Relaxed surfaces of KSrBP2O8 (Cc)

Miller indices refer to the conventional cell with roughly a = 10.1 Å, b = 10.0 Å, c = 8.7 Å, beta = 123.1°. A slab's termination, or an adsorbate's site, needn't be the most stable one. Unless it was free, the lattice is the bulk crystal's, which may come from another functional.

A (100) slab (6 B, 6 K, 48 O, 12 P and 6 Sr atoms), relaxed in r2SCAN with the first 26 atoms held:
78
Lattice="8.4531 0 0 0 10.0578 0 0 0 27.4893" pbc="T T F"
K 7.007 4.202 11.96
K 2.78 5.855 11.96
O 8.395 1.83 12.473
O 4.168 8.227 12.473
O 3.888 0.714 12.682
B 5.124 1.495 12.664
B 0.897 8.563 12.664
O 8.115 9.344 12.682
O 6.207 0.586 12.951
O 1.981 9.471 12.951
P 7.746 0.71 13.248
P 3.519 9.348 13.248
O 2.688 3.246 13.264
O 6.914 6.811 13.264
O 5.139 2.59 13.631
O 0.913 7.468 13.631
P 3.928 3.485 14.096
O 4.368 4.92 14.147
O 0.141 5.138 14.147
P 8.155 6.573 14.096
O 8.003 0.807 14.734
O 3.776 9.25 14.734
Sr 0.608 3.061 15.343
Sr 4.835 6.996 15.343
O 3.652 2.885 15.529
O 7.879 7.172 15.529
O 0.55 3.033 7.988
O 4.776 7.025 7.988
K 7.895 0.661 8.129
K 3.668 9.397 8.129
O 5.059 4.495 8.419
O 0.833 5.562 8.419
B 6.155 3.818 8.838
B 1.929 6.24 8.838
O 6.135 2.455 9.024
P 0.389 4.12 8.977
P 4.615 5.938 8.977
O 1.909 7.603 9.024
O 7.287 4.512 9.111
O 3.061 5.546 9.111
O 3.718 1.723 9.38
O 7.945 8.334 9.38
O 5.675 0.15 9.77
O 1.449 9.908 9.77
P 5.109 1.538 9.888
P 0.883 8.519 9.888
O 0.933 3.965 10.367
O 5.159 6.093 10.367
Sr 2.039 1.879 11.307
O 5.258 2.152 11.315
O 1.032 7.906 11.315
Sr 6.266 8.179 11.307
K 5.365 0.85 16.299
K 1.138 9.208 16.299
O 6.945 3.217 16.628
O 2.718 6.841 16.628
B 3.614 3.521 16.917
O 2.384 4.313 16.902
O 6.611 5.745 16.902
B 7.84 6.537 16.917
O 4.728 4.416 17.098
O 0.501 5.642 17.098
O 1.304 1.661 17.177
O 5.531 8.397 17.177
P 6.252 4.308 17.453
P 2.025 5.75 17.453
O 3.622 2.439 17.861
O 7.848 7.618 17.861
O 2.992 0.05 18.149
O 7.219 10.007 18.149
P 2.417 1.461 18.245
P 6.643 8.597 18.245
Sr 7.962 2.083 18.946
O 6.535 4.115 18.906
O 2.309 5.943 18.906
Sr 3.736 7.975 18.946
O 1.828 1.81 19.589
O 6.055 8.247 19.589

A (010) slab (6 B, 6 K, 48 O, 12 P and 6 Sr atoms), relaxed in r2SCAN:
78
Lattice="8.4531 0 0 -3.0134 8.3597 0 0 0 30.4958" pbc="T T F"
O 0.737 5.472 8.059
O -0.143 7.88 8.073
O 5.811 0.551 8.392
O -1.761 6.004 8.435
Sr 4.831 7.52 8.569
P -0.299 6.337 8.684
B 2.642 0.46 9.01
K 2.557 4.141 9.345
O 3.551 1.376 9.429
P 5.186 1.419 9.439
O 1.329 0.633 9.513
O 5.483 2.866 9.489
O -0.058 6.594 10.193
O 4.221 6.136 10.381
O 7.787 0.666 10.772
O 5.384 0.694 10.852
P 0.812 1.194 10.945
K -1.491 4.337 10.898
O 0.903 2.689 10.989
B 6.589 0.575 11.648
P 3.806 6.161 11.824
O 1.534 0.523 12.083
O 2.579 5.329 12.11
Sr 0.672 7.395 12.294
O 3.477 7.622 12.323
O 6.699 1.553 12.717
O 5.03 5.788 12.734
O 5.261 3.487 13.065
Sr 2.054 3.206 13.297
O 4.25 1.23 13.439
O -0.1 4.61 13.389
P 5.51 2.042 13.642
B 5.113 4.752 13.771
K -2.975 8.28 14.421
O -0.44 6.815 14.546
O 3.889 4.65 14.565
P -0.725 5.33 14.558
O 6.182 5.086 14.683
O 5.99 2.061 15.067
O 1.764 2.061 15.428
O 1.956 5.086 15.813
O -0.338 4.65 15.93
P 3.501 5.33 15.938
O 3.787 6.815 15.95
K 1.252 8.28 16.075
B 0.886 4.752 16.725
P 1.284 2.042 16.854
O 0.023 1.23 17.057
O 4.126 4.61 17.107
Sr 6.281 3.206 17.198
O 1.034 3.487 17.431
O 2.472 1.553 17.779
O 0.804 5.788 17.762
Sr 4.899 7.395 18.202
O -0.75 7.622 18.173
O 5.76 0.523 18.412
O -1.648 5.329 18.386
P -0.42 6.161 18.671
B 2.363 0.575 18.848
O 5.13 2.689 19.507
O 1.157 0.694 19.644
P 5.038 1.194 19.551
K 2.735 4.337 19.598
O 3.56 0.666 19.723
O -0.005 6.136 20.114
O 4.169 6.594 20.302
O 5.556 0.633 20.983
O 1.257 2.866 21.007
P 0.959 1.419 21.057
O 7.778 1.376 21.067
K 6.784 4.141 21.151
B 6.868 0.46 21.485
P 3.928 6.337 21.812
Sr 0.605 7.52 21.927
O 1.584 0.551 22.104
O 2.465 6.004 22.061
O 4.963 5.472 22.437
O 4.083 7.88 22.422

A (100) slab (6 B, 6 K, 48 O, 12 P and 6 Sr atoms), relaxed in r2SCAN with the first 28 atoms held:
78
Lattice="8.4531 0 0 0 10.0578 0 0 0 28.0995" pbc="T T F"
K 7.007 4.202 11.96
K 2.78 5.855 11.96
O 8.395 1.83 12.473
O 4.168 8.227 12.473
O 3.888 0.714 12.682
B 5.124 1.495 12.664
B 0.897 8.563 12.664
O 8.115 9.344 12.682
O 6.207 0.586 12.951
O 1.981 9.471 12.951
P 7.746 0.71 13.248
P 3.519 9.348 13.248
O 2.688 3.246 13.264
O 6.914 6.811 13.264
O 5.139 2.59 13.631
O 0.913 7.468 13.631
P 3.928 3.485 14.096
O 4.368 4.92 14.147
O 0.141 5.138 14.147
P 8.155 6.573 14.096
O 8.003 0.807 14.734
O 3.776 9.25 14.734
Sr 0.608 3.061 15.343
Sr 4.835 6.996 15.343
O 3.652 2.885 15.529
O 7.879 7.172 15.529
K 5.5 0.827 16.14
K 1.273 9.231 16.14
K 3.75 9.453 8.056
O 5.19 4.46 8.491
O 0.991 5.566 8.456
O 5.055 7.08 8.486
O 1.014 2.954 8.62
B 6.305 3.751 8.856
B 2.077 6.25 8.897
O 7.44 4.48 8.991
O 2.065 7.596 9.125
O 6.298 2.422 9.153
P 0.544 4.223 9.207
O 3.19 5.516 9.182
P 4.758 5.821 9.208
O 3.841 1.797 9.336
O 8.061 8.287 9.368
O 5.645 0.116 9.903
P 5.192 1.538 9.918
P 0.969 8.525 9.904
O 1.586 9.882 9.867
O 5.218 5.768 10.645
O 0.86 4.39 10.678
Sr 1.944 1.986 10.942
Sr 6.259 8.104 11.043
O 5.264 2.167 11.363
O 1.041 7.895 11.361
O 6.963 3.174 16.765
B 7.845 6.533 16.832
O 2.774 6.78 16.801
B 3.628 3.437 16.905
O 6.604 5.727 16.896
O 2.388 4.252 17.036
O 0.492 5.612 17.093
O 1.285 1.586 17.236
O 4.735 4.346 17.211
O 5.511 8.4 17.28
P 6.26 4.312 17.495
P 1.997 5.684 17.523
O 3.633 2.323 17.841
O 7.859 7.59 17.86
P 2.386 1.457 18.319
P 6.629 8.5 18.329
O 2.885 0.016 18.413
O 7.155 9.915 18.451
Sr 7.937 2.034 18.862
Sr 3.695 7.927 18.893
O 6.611 4.23 18.97
O 2.107 5.915 19.019
O 1.794 1.974 19.619
O 6.099 7.92 19.643
K 8.045 6.1 20.077

A (110) slab (4 B, 4 K, 32 O, 8 P and 4 Sr atoms), relaxed in r2SCAN with the first 19 atoms held:
52
Lattice="7.0822 0 0 -3.2463 7.8049 0 0 0 28.1634" pbc="T T F"
P 0.351 2.644 11.805
Sr 4.022 2.65 11.913
O 2.868 5.466 12.169
O 1.554 3.544 12.28
O 0.414 5.581 12.405
P -0.264 6.965 12.713
O 3.986 0.281 12.833
B 1.645 4.919 12.765
O -0.694 2.488 12.885
O -1.171 6.867 13.918
K 3.26 7.631 13.954
O 1.846 5.02 14.209
O 3.47 3.04 14.347
K -1.025 4.216 15.011
P 2.672 4.052 15.139
Sr 2.91 0.555 15.827
O 1.506 3.268 15.858
O 3.492 4.869 16.095
O 5.27 1.031 16.234
O 2.145 1.964 7.704
O 0.141 7.568 8.207
K 5.91 0.822 8.495
P 2.681 1.025 8.723
Sr -0.32 5.503 9.424
O 1.361 0.394 9.478
O 3.551 1.66 9.828
O 2.032 5.846 9.809
O 4.415 5.023 10.299
O -0.234 3.106 10.508
P 3.24 5.882 10.678
B 1.131 0.171 10.843
O 3.634 7.381 10.969
O -1.075 7.045 11.395
O 1.185 1.322 11.747
O 0.456 0.134 16.986
O -0.32 6.121 17.062
P 6.421 1.12 17.2
B 1.244 3.122 17.264
O -0.133 2.581 17.388
O 2.268 2.223 17.818
O 1.307 4.381 18.033
Sr 4.183 5.605 18.185
P 0.349 5.579 18.297
O 5.834 0.878 18.707
O 1.516 6.618 18.762
B 4.666 0.182 18.919
O 3.506 0.757 19.281
P 2.886 2.282 19.281
O 4.004 3.291 19.305
O -0.629 5.32 19.403
O 1.856 2.315 20.339
K -0.624 2.943 20.462

A (021) slab (6 B, 6 K, 48 O, 12 P and 6 Sr atoms), relaxed in r2SCAN with the first 28 atoms held:
78
Lattice="8.6966 0 0 -0.4318 9.9643 0 0 0 27.7059" pbc="T T F"
K 6.118 4.864 11.724
Sr 1.445 6.314 11.881
O 0.26 0.782 11.997
O 6.652 1.107 12.126
B 7.927 1.821 12.094
O 4.513 0.199 12.176
O 0.073 8.331 12.538
B 2.98 9.283 12.481
O 5.573 7.542 12.567
O 4.713 2.683 12.664
P 5.314 1.322 12.929
O 2.324 0.091 13.077
P 0.353 9.718 13.072
O 7.978 2.656 13.27
O 8.433 5.152 13.398
O 3.922 5.813 13.395
O 3.26 8.211 13.442
O 1.673 3.553 13.467
P 4.478 7.212 13.54
P 0.224 3.786 13.822
O 0.22 0.012 14.44
O 5.466 1.033 14.402
Sr 3.814 3.733 14.824
O 4.982 7.505 15.004
K 7.949 7.251 15.123
O -0.084 3.499 15.34
K 2.994 9.721 15.825
Sr 7.449 1.206 15.982
O 3.168 5.953 7.946
O 7.367 5.357 8.049
O 0.845 6.298 7.971
B 2.088 6.744 8.292
Sr 4.926 1.366 8.419
O 3.719 3.484 8.411
O 7.571 7.874 8.538
O 0.342 2.752 8.604
B 6.397 4.658 8.688
P 8.173 6.539 8.757
O 2.185 7.945 8.919
O 6.531 3.338 9.025
P 3.717 4.869 8.973
O 5.255 5.329 9.072
O 7.197 1.011 9.235
O 2.945 0.411 9.39
P 7.868 2.363 9.39
O 4.503 8.894 9.45
P 3.029 9.01 9.75
O 8.331 6.16 10.215
O 3.037 5.105 10.285
Sr 6.712 8.825 10.784
O 8.045 2.705 10.913
K 2.298 2.45 11.062
O 2.62 8.581 11.193
O 1.601 4.932 16.233
O 1.56 7.498 16.319
O 5.993 3.643 16.409
B 4.824 6.932 16.427
O 3.648 6.05 16.518
B 0.389 4.168 16.55
O 6.008 6.142 16.645
O 2.849 2.316 16.694
O 7.062 8.861 16.788
P 2.143 6.244 16.948
O 8.073 5.09 17.019
P 6.52 4.797 17.26
O 4.718 8.035 17.349
O 1.113 0.67 17.506
O 0.549 3.093 17.513
P 1.763 2.047 17.741
O 5.817 0.412 17.803
P 5.932 8.955 17.849
Sr 0.216 8.419 18.311
O 1.846 6.231 18.428
O 6.329 4.635 18.734
K 4.752 2.527 18.808
O 2.188 2.277 19.17
O 6.537 8.492 19.156
K 0.369 4.36 19.727
